Relaxed structures from a DFT study of the aqueous cleavage of the Si-N bond of Si(NH2)3-N(CH3)SiH3 (a cluster model of SiCN) by H3PO4; 3 further explicit waters

They can include metastable forms and fragments. Learned potentials proposed many of the starting structures.

The reactants' complex (1 C, 21 H, 4 N, 7 O, 1 P and 2 Si atoms, singlet), relaxed in B3LYP-D4 in a continuum of water:
36
pbc="F F F"
C 2.49 -1.411 2.398
N 2.634 -0.506 1.229
Si 4.277 -0.098 0.835
Si 1.194 -0.002 0.47
N 0.266 -1.556 0.117
N 1.474 0.885 -0.931
N 0.005 0.806 1.424
O -2.363 1.371 0.148
P -3.048 0.132 -0.597
O -1.861 -0.473 -1.508
O -3.421 -0.955 0.371
O -4.139 0.705 -1.459
O -0.821 1.473 -2.99
O -3.277 2.626 -3.15
O -1.652 -2 2.119
H 1.458 -1.412 2.78
H 2.755 -2.449 2.138
H 3.136 -1.084 3.229
H 4.905 0.654 1.953
H 5.072 -1.337 0.628
H 4.3 0.722 -0.396
H -0.444 -1.369 -0.618
H -0.293 -1.898 0.935
H 2.292 0.736 -1.516
H 0.691 1.252 -1.476
H 0.276 1.738 1.744
H -1.497 1.149 0.614
H -1.444 0.206 -2.119
H -0.363 0.289 2.226
H -3.66 1.964 -2.512
H 0.865 -2.323 -0.208
H -0.513 1.226 -3.875
H -1.656 1.991 -3.131
H -3.351 3.483 -2.703
H -1.941 -2.901 2.326
H -2.346 -1.635 1.505

The products' complex (1 C, 21 H, 4 N, 7 O, 1 P and 2 Si atoms, singlet), relaxed in B3LYP-D4 in a continuum of water:
36
pbc="F F F"
C 0.954 3.428 -0.729
N -0.014 2.561 -1.459
Si -0.924 3.325 -2.832
Si -0.546 0.083 1.211
N -1.685 0.958 0.246
N -0.053 1.144 2.434
N -0.994 -1.396 1.973
O 1.088 0.214 -2.271
P 0.909 -0.934 -1.316
O -0.477 -1.637 -1.693
O 0.661 -0.351 0.154
O 2.022 -1.937 -1.222
O 1.636 -3.91 0.625
O -0.942 -3.753 -0.165
O 1.286 -2.628 3.08
H 0.421 4.273 -0.272
H 1.712 3.804 -1.429
H 1.443 2.837 0.055
H -1.673 4.462 -2.263
H -1.811 2.268 -3.355
H 0.087 3.759 -3.815
H -2.432 1.433 0.753
H -2.101 0.45 -0.537
H -0.7 2.14 -0.77
H 0.491 0.816 3.228
H -1.195 -2.187 1.357
H -1.725 -1.336 2.683
H 0.487 1.695 -1.819
H -0.018 -3.945 0.156
H 0.483 -2.128 2.765
H 1.604 -3.469 1.505
H 1.861 -3.189 -0.016
H -1.244 -4.561 -0.608
H -0.677 -2.47 -1.166
H 1.947 -1.945 3.27
H 0.121 2.127 2.242

An intermediate (1 C, 21 H, 4 N, 7 O, 1 P and 2 Si atoms, singlet), relaxed in B3LYP-D4 in a continuum of water:
36
pbc="F F F"
C 0.45 2.694 0.948
N -0.413 1.989 -0.021
Si -1.553 2.974 -0.865
Si -0.439 0.255 -0.021
N -1.849 -0.685 -0.39
N 0.096 0.13 -1.914
N -0.902 0.116 1.892
O 2.256 -2.303 1.482
P 2.106 -1.562 0.183
O 1.453 -2.511 -0.934
O 1.026 -0.415 0.403
O 3.336 -0.956 -0.429
O 2.808 1.325 -1.815
O -0.968 -3.366 -0.144
O -0.261 -2.739 2.541
H 1.326 2.081 1.21
H -0.079 2.95 1.884
H 0.832 3.632 0.513
H -0.86 4.113 -1.523
H -2.585 3.556 0.037
H -2.232 2.139 -1.886
H -2.209 -0.687 -1.342
H -1.392 -2.477 -0.285
H -0.575 0.529 -2.576
H 0.99 0.635 -2.038
H -0.837 -0.867 2.21
H -0.248 0.64 2.479
H 3.058 0.521 -1.29
H -1.838 0.464 2.12
H -0.658 -3.131 1.738
H -2.631 -0.689 0.263
H 2.724 2.032 -1.157
H -1.476 -4.001 -0.67
H 0.603 -2.953 -0.655
H 0.677 -2.595 2.264
H 0.263 -0.838 -2.209

An intermediate (1 C, 21 H, 4 N, 7 O, 1 P and 2 Si atoms, singlet), relaxed in B3LYP-D4 in a continuum of water:
36
pbc="F F F"
C 1.485 -2.67 0.396
N 0.942 -1.308 0.683
Si 0.521 -1.078 2.44
Si -0.487 -0.626 -0.547
N -1.512 -1.944 -0.204
N 0.646 -0.527 -1.867
N -1.868 0.189 -1.655
O 0.664 2.692 1.409
P -0.544 2.287 0.609
O -0.406 2.806 -0.899
O -1.893 2.72 1.105
O -0.528 0.698 0.488
O -3.916 1.14 0.23
O 2.753 1.135 0.642
O 1.91 1.981 -1.892
H 0.793 -3.44 0.763
H 2.455 -2.807 0.893
H 1.616 -2.81 -0.684
H 0.927 0.264 2.88
H 1.303 -2.104 3.168
H -0.918 -1.325 2.635
H -1.266 -2.748 0.363
H -2.43 -2.054 -0.622
H 1.484 -1.105 -1.842
H 0.257 -0.584 -2.808
H -2.175 -0.397 -2.437
H -2.705 0.418 -1.086
H 3.539 1.264 1.193
H 0.498 2.613 -1.299
H -1.548 1.079 -2.052
H -3.212 1.729 0.608
H -4.076 0.472 0.913
H 2.053 1.727 1.026
H 1.704 -0.624 0.522
H 1.487 1.085 -1.992
H 2.444 1.854 -1.078

An intermediate (1 C, 21 H, 4 N, 7 O, 1 P and 2 Si atoms, singlet), relaxed in B3LYP-D4 in a continuum of water:
36
pbc="F F F"
C -2.537 1.646 1.175
N -1.249 1.422 0.498
Si -0.072 2.689 0.588
Si -0.838 -0.105 -0.236
N -0.871 -1.507 0.814
N -2.766 -0.479 -0.715
N -0.456 -0.251 -1.938
O 2.344 -0.233 2.135
P 2.253 -0.389 0.571
O 2.173 -1.958 0.347
O 0.923 0.212 0.09
O 3.445 0.226 -0.08
O 0.005 -0.526 3.257
O 1.501 -2.32 -2.152
O 3.611 -0.591 -2.722
H -3.359 1.875 0.474
H -2.468 2.493 1.874
H -2.834 0.771 1.777
H -0.827 3.953 0.821
H 0.69 2.861 -0.673
H 0.901 2.576 1.709
H -1.69 -2.111 0.81
H -0.04 -2.099 0.8
H -3.379 -0.662 0.085
H -3.192 0.295 -1.233
H -1.203 -0.225 -2.629
H 0.307 0.343 -2.261
H 1.458 -0.332 2.626
H 0.716 -1.709 -2.149
H 3.378 0.156 -3.293
H -0.394 0.338 3.443
H -0.468 -0.864 2.44
H 2.228 -1.763 -2.52
H 1.941 -2.203 -0.614
H 3.604 -0.224 -1.805
H -2.833 -1.306 -1.317

An intermediate (1 C, 21 H, 4 N, 7 O, 1 P and 2 Si atoms, singlet), relaxed in B3LYP-D4 in a continuum of water:
36
pbc="F F F"
C 1.497 -2.64 0.428
N 0.946 -1.28 0.708
Si 0.55 -1.016 2.474
Si -0.512 -0.588 -0.427
N -1.446 -1.985 -0.265
N 0.658 -0.499 -1.875
N -1.845 0.258 -1.53
O 0.731 2.791 1.269
P -0.551 2.366 0.571
O -0.603 2.769 -0.903
O -1.824 2.688 1.334
O -0.469 0.722 0.565
O -3.829 1.116 0.447
O 2.647 1.117 0.404
O 1.692 2.08 -2.098
H 0.822 -3.412 0.82
H 2.478 -2.755 0.907
H 1.611 -2.799 -0.652
H 1.031 0.306 2.899
H 1.291 -2.079 3.191
H -0.897 -1.2 2.677
H -1.19 -2.806 0.275
H -2.367 -2.083 -0.68
H 1.491 -1.092 -1.801
H 0.203 -0.778 -2.753
H -2.113 -0.234 -2.387
H -2.701 0.411 -0.963
H 1.999 1.764 0.808
H 0.863 2.46 -1.692
H -1.522 1.21 -1.773
H -3.123 1.708 0.831
H -3.992 0.446 1.128
H 3.478 1.239 0.885
H 1.702 -0.584 0.536
H 1.029 0.481 -2.033
H 2.264 1.897 -1.324

An intermediate (1 C, 21 H, 4 N, 7 O, 1 P and 2 Si atoms, singlet), relaxed in B3LYP-D4 in a continuum of water:
36
pbc="F F F"
C -1.629 2.543 -0.778
N -0.866 1.83 0.273
Si -0.139 2.891 1.442
Si -0.435 0.185 0.046
N -0.848 -0.361 1.878
N -1.826 -0.939 -0.477
N -0.002 0.365 -1.838
O 2.541 -2.344 0.809
P 2.253 -1.342 -0.298
O 1.623 -1.973 -1.541
O 1.075 -0.38 0.332
O 3.403 -0.399 -0.61
O 0.195 -3.114 1.841
O -0.573 -3.365 -0.837
O 2.48 1.912 -1.654
H -0.975 2.983 -1.551
H -2.216 3.359 -0.327
H -2.349 1.875 -1.273
H -1.186 3.662 2.162
H 0.766 3.865 0.778
H 0.641 2.077 2.403
H -1.808 -0.177 2.186
H -0.649 -1.371 2.004
H -2.572 -1.05 0.22
H -2.293 -0.65 -1.345
H -0.746 0.62 -2.492
H 0.752 1.072 -1.92
H 1.118 -2.875 1.533
H 0.425 -0.523 -2.155
H 2.451 2.562 -0.936
H -0.234 0.113 2.547
H 0.306 -3.773 2.541
H -0.389 -3.505 0.118
H 0.271 -2.951 -1.172
H 2.875 1.092 -1.245
H -1.441 -1.915 -0.661
